Relaxed structures from a DFT study of a Si vacancy near the interface of Si3N4 on Si(001)

They can include metastable forms and reference structures, such as a clean host or a free molecule. Learned potentials proposed many of the starting structures, and made any amorphous part.

A periodic cell (H18N72Si162, charge +2), relaxed in r2SCAN:
252
Lattice="11.5491 0 0 0 11.5491 0 0.5542 0.4135 28.1478" pbc="T T T"
H 7.238 2.545 0.02
N 6.897 3.513 0.089
N 11.452 5.013 0.138
Si 6.563 8.961 0.058
N 6.579 10.647 0.142
H 0.089 6.007 0.197
N 4.068 3.891 0.492
N 4.173 0.225 0.577
Si 9.741 0.467 0.767
Si 9.949 4.558 0.975
Si 9.723 8.461 0.968
Si 2.55 3.36 1.208
Si 5.658 3.797 1.244
Si 2.578 11.476 1.235
Si 2.761 7.599 1.252
Si 5.675 11.471 1.389
Si 5.165 7.851 1.609
Si 10.051 2.373 2.177
Si 2.117 5.559 2.347
Si 9.781 6.39 2.367
Si 2.044 9.527 2.425
Si 5.89 5.811 2.53
Si 9.639 10.218 2.453
Si 6.034 1.922 2.638
Si 2.445 1.673 2.857
Si 5.805 9.814 2.974
Si 8.124 2.191 3.684
Si 0.185 6.02 3.688
Si 0.073 9.836 3.743
Si 0.288 2.14 3.76
Si 7.893 6.058 3.76
Si 3.851 9.22 3.84
Si 3.964 5.602 3.866
Si 7.898 9.861 3.987
Si 4.38 1.661 4.363
Si 0.144 0.21 5.114
Si 0.201 4.087 5.103
Si 7.953 4.093 5.101
Si 0.153 7.893 5.119
Si 7.898 0.336 5.178
Si 7.859 7.88 5.234
Si 4.092 3.805 5.334
Si 3.953 7.497 5.33
Si 5.803 0.429 6.333
Si 2.082 4.033 6.541
Si 9.844 4.071 6.501
Si 9.809 7.858 6.543
Si 9.796 0.198 6.598
Si 6.051 4.112 6.557
Si 2.004 7.829 6.574
Si 5.922 7.883 6.56
Si 1.85 0.186 6.709
Si 5.835 9.927 7.739
Si 2.068 2.15 7.941
Si 5.952 2.192 7.9
Si 9.812 2.166 7.894
Si 2.063 5.93 7.947
Si 9.818 5.955 7.926
Si 2.097 9.755 7.917
Si 9.782 9.786 7.911
Si 5.974 5.999 7.955
Si 7.782 9.83 9.191
Si 11.681 2.139 9.322
Si 4.02 2.173 9.271
Si 7.884 2.151 9.264
Si 11.716 5.943 9.318
Si 4.013 5.984 9.269
Si 7.889 5.979 9.294
Si 4.022 9.82 9.258
Si 11.692 9.781 9.308
Si 4.013 0.21 10.573
Si 7.87 0.2 10.557
Si 11.722 0.184 10.61
Si 7.826 7.896 10.649
Si 3.995 4.09 10.657
Si 7.859 4.077 10.67
Si 11.731 4.066 10.712
Si 11.734 7.841 10.706
Si 4.016 7.883 10.66
Si 2.105 0.222 11.945
Si 5.943 0.238 11.903
Si 9.779 11.681 11.931
Si 5.909 4.096 12.02
Si 9.787 4.068 12.039
Si 9.765 7.841 12.032
Si 2.113 4.093 12.079
Si 2.119 7.863 12.09
Si 5.912 7.857 12.066
Si 9.8 2.069 13.238
Si 2.145 2.119 13.341
Si 5.879 2.141 13.296
Si 9.792 9.777 13.33
Si 2.073 9.873 13.317
Si 5.973 9.886 13.26
Si 5.877 5.933 13.527
Si 9.788 5.945 13.521
Si 2.139 5.953 13.57
Si 7.851 2.033 14.512
Si 11.72 2.035 14.574
Si 4.044 10.033 14.562
Si 7.859 9.751 14.66
Si 11.702 9.793 14.696
Si 4.024 2.203 14.78
Si 7.81 5.86 14.883
Si 11.749 5.946 14.942
Si 4.023 5.94 15.092
Si 7.853 11.732 15.908
Si 4.12 8.229 15.96
Si 11.638 11.738 16.006
Si 4.014 0.29 16.117
Si 7.873 3.758 16.06
Si 11.714 3.81 16.074
Si 7.774 7.875 16.125
Si 11.835 7.988 16.225
Si 3.999 3.816 16.561
H 9.607 9.793 17.121
Si 9.683 0.689 17.278
Si 9.801 3.167 17.273
Si 9.74 8.305 17.3
Si 2.36 8.681 17.389
Si 6.033 11.708 17.379
Si 1.989 11.792 17.39
Si 5.908 8.532 17.454
Si 6.18 3.227 17.638
Si 1.808 3.319 17.722
N 6.082 10.136 18.162
N 2.106 10.249 18.246
N 6.289 1.556 18.445
N 1.625 1.648 18.467
N 2.772 7.436 18.542
N 5.656 7.378 18.729
H 6.389 6.677 18.803
N 9.815 3.999 18.869
N 6.66 4.336 18.942
N 1.342 4.526 18.936
H 11.588 7.186 18.896
H 6.804 10.098 18.893
N 4.026 5.098 19.436
Si 4.184 6.833 19.404
N 11.134 9.889 19.433
Si 9.931 11.155 19.4
Si 1.358 7.332 19.539
Si 9.826 8.712 19.613
Si 8.237 4.066 19.67
Si 11.341 4.247 19.761
Si 1.248 10.149 19.787
Si 0.791 1.37 20.045
N 8.754 10.076 20.124
N 10.677 0.874 20.216
Si 6.429 1.684 20.211
Si 5.38 4.301 20.189
Si 2.479 4.89 20.264
H 10.054 1.655 20.393
N 7.838 2.616 20.612
N 1.639 8.734 20.55
N 5.117 2.702 20.697
N 0.522 2.925 20.663
N 1.752 6.331 20.816
N 1.601 11.536 20.8
H 4.008 10.226 20.879
N 9.309 7.758 20.989
H 6.137 8.648 21.049
N 8.403 5.043 21.088
N 4.166 7.171 21.186
N 10.962 5.062 21.275
N 6.005 0.556 21.503
Si 2.586 7.722 21.528
H 6.526 5.791 21.609
Si 8.359 9.211 21.6
N 5.79 5.098 21.672
Si 9.604 6.145 21.683
N 6.633 9.21 21.741
N 3.098 4.376 21.82
N 3.997 10.387 21.888
Si 8.311 3.583 21.994
Si 4.896 1.789 22.149
Si 11.261 3.481 22.05
Si 4.294 5.702 22.22
Si 2.663 11.47 22.222
Si 5.711 10.564 22.286
N 3.182 1.57 22.363
N 9.795 2.768 22.386
H 11.603 8.743 22.486
Si 2.515 3.102 22.835
H 11.033 11.573 22.808
N 11.316 7.959 23.062
N 2.42 8.061 23.12
N 0.832 3.037 23.231
N 8.974 9.532 23.239
N 9.289 6.411 23.422
N 8.004 3.803 23.714
N 5.453 2.02 23.815
Si 9.822 8.073 23.832
N 2.108 10.831 23.806
N 10.903 11.52 23.819
N 8.238 0.935 23.87
Si 9.118 2.41 23.907
N 4.228 5.935 23.935
Si 1.114 7.413 23.939
N 6.061 10.81 24.006
N 1.364 5.773 24.127
Si 9.241 11.069 24.179
H 4.44 7.91 24.256
Si 2.674 9.238 24.311
Si 6.599 0.87 24.437
N 3.095 3.513 24.38
Si 8.399 5.321 24.483
H 0.6 5.266 24.561
N 4.303 8.809 24.71
Si 2.836 5.181 24.763
Si 0.814 11.53 24.772
Si 12.001 2.734 24.854
N 7.051 6.295 24.914
Si 5.504 5.625 25.033
N 10.29 2.516 25.079
Si 4.481 2.783 25.063
N 1.416 8.42 25.333
Si 5.556 9.763 25.288
N 1.304 1.47 25.553
N 10.099 8.38 25.568
N 5.265 4.114 25.802
N 8.822 10.822 25.866
N 11.974 4.048 25.956
N 9.124 4.886 26.028
N 11.903 10.699 26.146
N 6.588 0.992 26.19
N 3.936 1.724 26.322
Si 10.318 3.718 26.263
N 6.979 8.828 26.329
Si 11.67 9.021 26.255
Si 8.825 9.21 26.366
N 2.838 5.28 26.516
Si 6.773 7.056 26.471
N 4.765 10.565 26.543
N 5.202 6.489 26.608
Si 5.049 0.626 26.989
Si 2.322 1.697 26.951
H 4 10.051 26.959
Si 8.019 11.934 27.02
Si 4.466 5.017 27.087
Si 1.451 4.534 27.21
H 10.248 3.259 27.649
Si 8.599 5.076 27.695
N 7.782 6.569 27.737
Si 12.011 11.06 27.815
N 9.042 1.33 27.9
H 3.013 8.136 27.944
N 2.087 3.135 28.02
N 11.611 9.237 28.032
N 2.054 11.865 28.012
H 8.395 7.3 28.089
N 8.839 8.99 28.086

A periodic cell (H18N72Si162, charge +3, net moment 1 μB), relaxed in r2SCAN:
252
Lattice="11.5491 0 0 0 11.5491 0 0.5542 0.4135 28.1478" pbc="T T T"
H 7.236 2.572 0.03
N 6.917 3.546 0.104
Si 6.556 8.98 0.097
N 11.472 5.017 0.173
H 0.054 6.024 0.163
N 6.591 10.669 0.212
N 4.081 3.91 0.507
N 4.168 0.238 0.607
Si 9.739 0.433 0.802
Si 9.976 4.537 0.988
Si 9.704 8.463 0.962
Si 2.568 3.386 1.231
Si 5.674 3.842 1.263
Si 2.575 11.499 1.282
Si 2.795 7.722 1.381
Si 5.649 11.465 1.461
Si 5.171 7.962 1.696
Si 10.083 2.361 2.212
Si 2.13 5.631 2.359
Si 9.763 6.404 2.389
Si 5.881 5.877 2.525
Si 9.53 10.186 2.486
Si 6.07 1.958 2.63
Si 2.095 9.621 2.629
Si 2.496 1.723 2.903
Si 5.508 9.853 3.137
Si 8.155 2.206 3.691
Si 0.184 5.998 3.687
Si 11.538 9.838 3.719
Si 0.325 2.096 3.786
Si 7.875 6.084 3.774
Si 3.966 5.763 3.885
Si 7.722 9.908 3.972
Si 4.471 1.755 4.365
Si 3.532 9.946 4.484
Si 0.152 0.155 5.143
Si 0.212 4.069 5.11
Si 7.965 4.114 5.102
Si 0.12 7.893 5.125
Si 7.936 0.358 5.189
Si 7.816 7.929 5.233
Si 4.111 3.918 5.307
Si 3.893 7.73 5.287
Si 5.852 0.507 6.302
Si 2.195 11.382 6.298
Si 2.113 3.929 6.529
Si 9.859 4.055 6.503
Si 9.771 7.86 6.535
Si 9.827 0.184 6.586
Si 6.069 4.137 6.561
Si 1.974 7.733 6.599
Si 5.871 7.921 6.55
Si 2.183 1.904 7.734
Si 5.83 9.973 7.719
Si 9.847 2.143 7.889
Si 5.998 2.218 7.907
Si 2.054 5.823 7.944
Si 9.805 5.95 7.917
Si 5.955 6.031 7.942
Si 2.03 9.674 7.914
Si 9.769 9.782 7.915
Si 0.256 2.044 9.192
Si 4.03 2.128 9.207
Si 3.995 9.783 9.213
Si 7.767 9.831 9.178
Si 7.927 2.152 9.259
Si 11.704 5.903 9.309
Si 4.003 5.953 9.26
Si 7.878 5.978 9.282
Si 11.683 9.73 9.304
Si 4.005 0.177 10.535
Si 7.868 0.196 10.551
Si 0.209 3.976 10.637
Si 3.985 4.041 10.617
Si 4.011 7.865 10.636
Si 7.823 7.896 10.638
Si 11.722 11.701 10.578
Si 7.863 4.069 10.658
Si 11.727 7.808 10.7
Si 2.103 0.201 11.918
Si 5.931 0.215 11.88
Si 9.786 11.672 11.91
Si 9.812 4.039 11.999
Si 2.111 4.071 12.045
Si 5.901 4.069 11.992
Si 5.904 7.828 12.046
Si 9.764 7.809 12.025
Si 2.119 7.838 12.075
Si 9.792 2.053 13.224
Si 5.971 9.86 13.237
Si 2.135 2.102 13.312
Si 5.863 2.118 13.274
Si 9.801 9.766 13.307
Si 2.074 9.855 13.295
Si 2.137 5.93 13.547
Si 5.872 5.906 13.503
Si 9.798 5.913 13.497
Si 7.832 2.024 14.503
Si 11.719 2.032 14.563
Si 7.855 9.733 14.642
Si 4.044 10.011 14.553
Si 11.706 9.777 14.687
Si 4.01 2.198 14.767
Si 7.81 5.832 14.859
Si 11.752 5.929 14.929
Si 4.019 5.916 15.073
Si 4.116 8.201 15.945
Si 7.865 11.715 15.886
Si 11.631 11.731 15.983
Si 4.014 0.28 16.09
Si 7.867 3.744 16.057
Si 11.712 3.804 16.069
Si 7.787 7.852 16.1
Si 11.833 7.974 16.213
Si 3.993 3.809 16.555
H 9.597 9.784 17.107
Si 9.683 0.681 17.277
Si 9.799 3.164 17.274
Si 9.739 8.299 17.302
Si 5.907 8.509 17.439
Si 2.361 8.669 17.388
Si 6.028 11.702 17.387
Si 1.987 11.787 17.396
Si 6.176 3.22 17.644
Si 1.803 3.317 17.727
N 6.086 10.12 18.134
N 2.094 10.242 18.236
N 6.285 1.542 18.45
N 1.617 1.64 18.462
N 2.773 7.432 18.543
N 5.655 7.372 18.723
H 6.395 6.681 18.822
N 9.814 3.99 18.869
N 6.656 4.326 18.945
N 1.339 4.519 18.942
H 11.594 7.188 18.894
H 6.738 10.076 18.928
N 4.024 5.092 19.441
Si 4.183 6.828 19.411
N 11.132 9.888 19.433
Si 9.928 11.152 19.406
Si 1.36 7.331 19.547
Si 9.819 8.712 19.62
Si 8.235 4.061 19.677
Si 11.338 4.242 19.772
Si 1.246 10.147 19.796
Si 0.79 1.368 20.056
N 8.75 10.079 20.128
N 10.675 0.879 20.205
Si 6.429 1.678 20.231
Si 5.376 4.295 20.198
Si 2.477 4.885 20.275
H 10.052 1.656 20.402
N 7.838 2.612 20.618
N 1.646 8.733 20.552
N 5.114 2.695 20.704
N 0.525 2.923 20.676
N 1.752 6.33 20.821
N 1.603 11.535 20.804
H 4.01 10.228 20.901
N 9.303 7.761 20.991
N 8.403 5.042 21.09
H 6.115 8.623 21.109
N 4.166 7.171 21.19
N 10.959 5.059 21.281
N 6.005 0.555 21.523
Si 2.587 7.723 21.54
H 6.53 5.783 21.616
Si 8.354 9.217 21.613
N 5.788 5.096 21.676
Si 9.602 6.149 21.689
N 3.098 4.375 21.83
N 6.63 9.218 21.757
N 3.995 10.39 21.91
Si 8.312 3.584 22.003
Si 11.261 3.48 22.066
Si 4.894 1.79 22.169
Si 4.294 5.701 22.231
Si 2.66 11.472 22.242
Si 5.708 10.568 22.316
N 3.178 1.573 22.377
N 9.794 2.765 22.395
H 11.603 8.757 22.508
H 11.037 11.563 22.842
Si 2.513 3.105 22.854
N 11.312 7.961 23.065
N 2.416 8.065 23.131
N 8.976 9.546 23.247
N 0.829 3.042 23.252
N 9.283 6.423 23.423
N 8.006 3.815 23.721
N 5.45 2.024 23.835
Si 9.82 8.085 23.841
N 2.1 10.837 23.822
N 8.232 0.945 23.892
Si 9.115 2.418 23.921
N 4.226 5.938 23.944
Si 1.108 7.416 23.95
N 10.9 11.527 23.852
N 6.056 10.818 24.034
N 1.359 5.775 24.142
Si 9.236 11.081 24.204
H 4.435 7.92 24.286
Si 2.667 9.242 24.328
N 3.092 3.518 24.397
Si 6.597 0.876 24.468
Si 8.393 5.339 24.487
H 0.595 5.272 24.578
N 4.294 8.823 24.732
Si 2.834 5.187 24.777
Si 0.814 11.537 24.802
Si 12.001 2.74 24.88
N 7.047 6.31 24.924
Si 5.502 5.635 25.045
N 10.286 2.532 25.094
Si 4.479 2.789 25.085
N 1.403 8.425 25.342
Si 5.549 9.772 25.319
N 1.304 1.479 25.581
N 10.09 8.395 25.576
N 5.265 4.124 25.816
N 8.814 10.835 25.892
N 11.97 4.05 25.994
N 9.13 4.915 26.029
N 6.589 0.999 26.225
N 11.915 10.705 26.179
N 3.936 1.734 26.346
Si 10.307 3.735 26.273
N 6.965 8.845 26.346
Si 11.662 9.028 26.27
Si 8.809 9.22 26.376
N 2.838 5.287 26.529
Si 6.764 7.074 26.483
N 5.195 6.503 26.614
N 4.764 10.577 26.577
Si 5.047 0.638 27.025
Si 2.325 1.701 26.982
H 4.013 10.055 27.008
Si 4.468 5.032 27.101
Si 8.016 11.944 27.061
Si 1.464 4.536 27.233
H 10.173 3.291 27.669
Si 8.601 5.108 27.691
N 7.778 6.589 27.746
N 9.067 1.337 27.922
Si 12.021 11.05 27.853
N 2.099 3.147 28.05
H 8.374 7.329 28.11
H 2.981 8.349 28.1
N 8.831 8.999 28.089
N 11.604 9.23 28.051
N 2.05 11.878 28.057

A periodic cell (H18N72Si162, charge +4), relaxed in r2SCAN:
252
Lattice="11.5491 0 0 0 11.5491 0 0.5542 0.4135 28.1478" pbc="T T T"
N 6.863 3.562 0.068
N 11.433 5.035 0.129
Si 6.553 8.978 0.077
H 0.071 6.029 0.205
N 6.569 10.667 0.19
N 4.037 3.937 0.488
N 4.146 0.254 0.593
Si 9.718 0.454 0.783
Si 9.936 4.569 0.966
Si 9.703 8.473 0.956
Si 2.487 3.465 1.154
Si 5.634 3.882 1.222
Si 2.545 11.518 1.237
Si 2.804 7.769 1.397
Si 5.625 11.454 1.427
Si 5.181 7.97 1.69
Si 10.005 2.377 2.196
Si 2.117 5.679 2.361
Si 9.768 6.403 2.379
Si 5.878 5.887 2.527
Si 9.56 10.198 2.476
Si 6.075 1.944 2.567
Si 2.12 9.68 2.646
Si 2.272 1.784 2.752
Si 5.548 9.864 3.119
Si 8.107 2.212 3.716
Si 0.173 6.042 3.697
Si 11.564 9.855 3.735
Si 0.204 2.141 3.798
Si 7.881 6.078 3.765
Si 4.206 2.157 3.917
Si 3.96 5.828 3.881
Si 7.757 9.871 3.958
Si 3.606 10.011 4.483
Si 0.19 0.174 5.141
Si 0.194 4.104 5.11
Si 7.967 4.114 5.112
Si 0.151 7.909 5.14
Si 7.996 0.301 5.174
Si 7.848 7.904 5.24
Si 4.078 3.997 5.347
Si 3.918 7.791 5.319
Si 2.243 11.452 6.33
Si 2.077 3.96 6.545
Si 9.855 4.06 6.517
Si 9.802 7.851 6.543
Si 9.883 0.169 6.623
Si 6.075 4.074 6.554
Si 1.999 7.759 6.616
Si 5.922 7.847 6.569
Si 6.29 0.243 6.764
Si 2.194 1.946 7.762
Si 9.865 2.142 7.897
Si 9.823 5.946 7.935
Si 2.096 9.696 7.921
Si 5.947 9.769 7.921
Si 9.824 9.755 7.94
Si 5.993 2.195 7.964
Si 2.064 5.848 7.961
Si 5.976 5.956 7.96
Si 0.266 2.049 9.217
Si 4.027 2.107 9.254
Si 7.968 2.123 9.3
Si 4.019 5.931 9.271
Si 7.901 5.947 9.3
Si 11.722 5.9 9.325
Si 0.195 9.728 9.318
Si 4.019 9.752 9.285
Si 7.897 9.752 9.31
Si 4.03 0.156 10.573
Si 7.901 0.17 10.595
Si 4.005 4.031 10.642
Si 11.744 11.697 10.591
Si 0.226 3.98 10.656
Si 7.887 4.05 10.69
Si 4.028 7.824 10.675
Si 7.872 7.819 10.716
Si 11.757 7.801 10.717
Si 2.118 0.186 11.94
Si 5.954 0.2 11.911
Si 9.824 11.657 11.944
Si 9.841 4.022 12.024
Si 5.92 4.056 12.013
Si 2.128 4.058 12.062
Si 2.138 7.81 12.103
Si 5.925 7.801 12.079
Si 9.816 7.777 12.073
Si 9.812 2.039 13.246
Si 2.153 2.09 13.322
Si 5.883 2.103 13.291
Si 9.814 9.748 13.329
Si 2.083 9.837 13.308
Si 5.989 9.838 13.253
Si 5.889 5.885 13.53
Si 9.824 5.888 13.533
Si 2.153 5.909 13.572
Si 7.851 2.008 14.52
Si 11.744 2.022 14.58
Si 4.058 9.995 14.565
Si 7.87 9.713 14.662
Si 11.726 9.758 14.707
Si 4.024 2.193 14.78
Si 7.828 5.817 14.878
Si 11.774 5.908 14.955
Si 4.035 5.897 15.093
Si 7.874 11.696 15.893
Si 4.128 8.184 15.953
Si 11.625 11.721 15.986
Si 4.026 0.269 16.088
Si 7.875 3.731 16.065
Si 11.72 3.79 16.081
Si 7.797 7.836 16.114
Si 11.839 7.958 16.226
Si 4.001 3.802 16.569
H 9.605 9.775 17.104
Si 9.688 0.675 17.291
Si 9.803 3.155 17.28
Si 9.747 8.292 17.314
Si 2.368 8.662 17.39
Si 6.038 11.69 17.401
Si 1.997 11.784 17.406
Si 5.918 8.496 17.451
Si 6.181 3.21 17.646
Si 1.809 3.312 17.732
N 6.088 10.109 18.142
N 2.084 10.237 18.23
N 6.29 1.533 18.449
N 1.615 1.632 18.458
N 2.777 7.428 18.54
N 5.662 7.361 18.729
H 6.397 6.663 18.824
N 9.811 3.99 18.864
N 6.655 4.323 18.938
N 1.34 4.519 18.935
H 11.597 7.183 18.888
H 6.709 10.064 18.96
N 4.022 5.09 19.43
Si 4.185 6.823 19.411
N 11.126 9.886 19.438
Si 9.921 11.147 19.417
Si 1.361 7.327 19.543
Si 9.812 8.71 19.626
Si 8.233 4.061 19.672
Si 11.335 4.246 19.763
Si 1.239 10.144 19.798
Si 0.782 1.365 20.058
N 8.742 10.076 20.129
N 10.667 0.879 20.207
Si 6.428 1.675 20.232
Si 5.373 4.291 20.189
Si 2.477 4.885 20.269
H 10.044 1.656 20.401
N 1.649 8.73 20.542
N 7.834 2.612 20.611
N 5.109 2.69 20.691
N 0.515 2.924 20.662
N 1.752 6.327 20.818
N 1.596 11.534 20.798
H 4 10.23 20.893
N 9.289 7.758 20.989
N 8.398 5.044 21.082
H 6.092 8.6 21.128
N 4.165 7.17 21.183
N 10.954 5.063 21.27
N 5.997 0.553 21.517
Si 2.587 7.723 21.536
H 6.529 5.778 21.604
Si 8.339 9.211 21.611
N 5.787 5.092 21.665
Si 9.596 6.148 21.685
N 3.098 4.37 21.817
N 6.615 9.215 21.75
N 3.986 10.39 21.902
Si 8.3 3.588 21.997
Si 11.249 3.482 22.052
Si 4.884 1.791 22.158
Si 4.294 5.698 22.218
Si 2.653 11.472 22.239
Si 5.697 10.566 22.309
N 3.169 1.573 22.366
N 9.783 2.771 22.387
H 11.586 8.779 22.511
Si 2.504 3.104 22.841
H 11.015 11.57 22.819
N 11.298 7.972 23.053
N 2.408 8.075 23.121
N 0.818 3.04 23.229
N 8.958 9.542 23.243
N 9.28 6.419 23.419
N 7.99 3.815 23.712
N 5.438 2.032 23.822
Si 9.809 8.084 23.835
N 2.089 10.84 23.813
N 10.883 11.528 23.829
N 8.216 0.945 23.875
Si 9.099 2.416 23.91
N 4.22 5.946 23.925
Si 1.096 7.424 23.933
N 6.042 10.822 24.026
N 1.352 5.782 24.096
Si 9.22 11.082 24.189
H 4.425 7.926 24.276
Si 2.656 9.246 24.322
N 3.078 3.527 24.382
Si 6.582 0.881 24.453
H 0.584 5.268 24.513
Si 8.381 5.336 24.479
Si 2.821 5.2 24.746
N 4.283 8.827 24.726
Si 0.794 11.54 24.78
Si 11.976 2.744 24.851
N 7.039 6.316 24.913
Si 5.493 5.645 25.029
N 10.266 2.52 25.086
Si 4.465 2.8 25.067
N 1.392 8.426 25.331
Si 5.535 9.779 25.311
N 1.282 1.486 25.553
N 10.08 8.395 25.569
N 5.244 4.136 25.804
N 11.94 4.077 25.932
N 8.802 10.841 25.88
N 9.104 4.905 26.025
N 6.571 1.007 26.21
N 11.891 10.709 26.157
N 3.918 1.742 26.327
Si 10.293 3.734 26.256
N 6.958 8.851 26.342
Si 11.652 9.03 26.258
Si 8.804 9.227 26.366
N 2.812 5.323 26.495
Si 6.754 7.08 26.47
N 5.182 6.517 26.598
N 4.748 10.583 26.568
Si 2.302 1.72 26.943
Si 7.997 0.398 27.042
Si 5.027 0.648 27.005
H 3.991 10.065 26.991
Si 4.439 5.054 27.07
Si 1.42 4.575 27.172
H 10.218 3.286 27.651
Si 8.583 5.112 27.684
N 7.763 6.597 27.74
Si 11.999 11.061 27.826
N 9.03 1.343 27.92
N 2.062 3.182 27.978
N 11.599 9.243 28.04
N 2.027 11.892 28.019
H 7.715 2.998 28.119
H 8.37 7.333 28.093
H 2.973 8.407 28.123
N 8.828 9.008 28.082
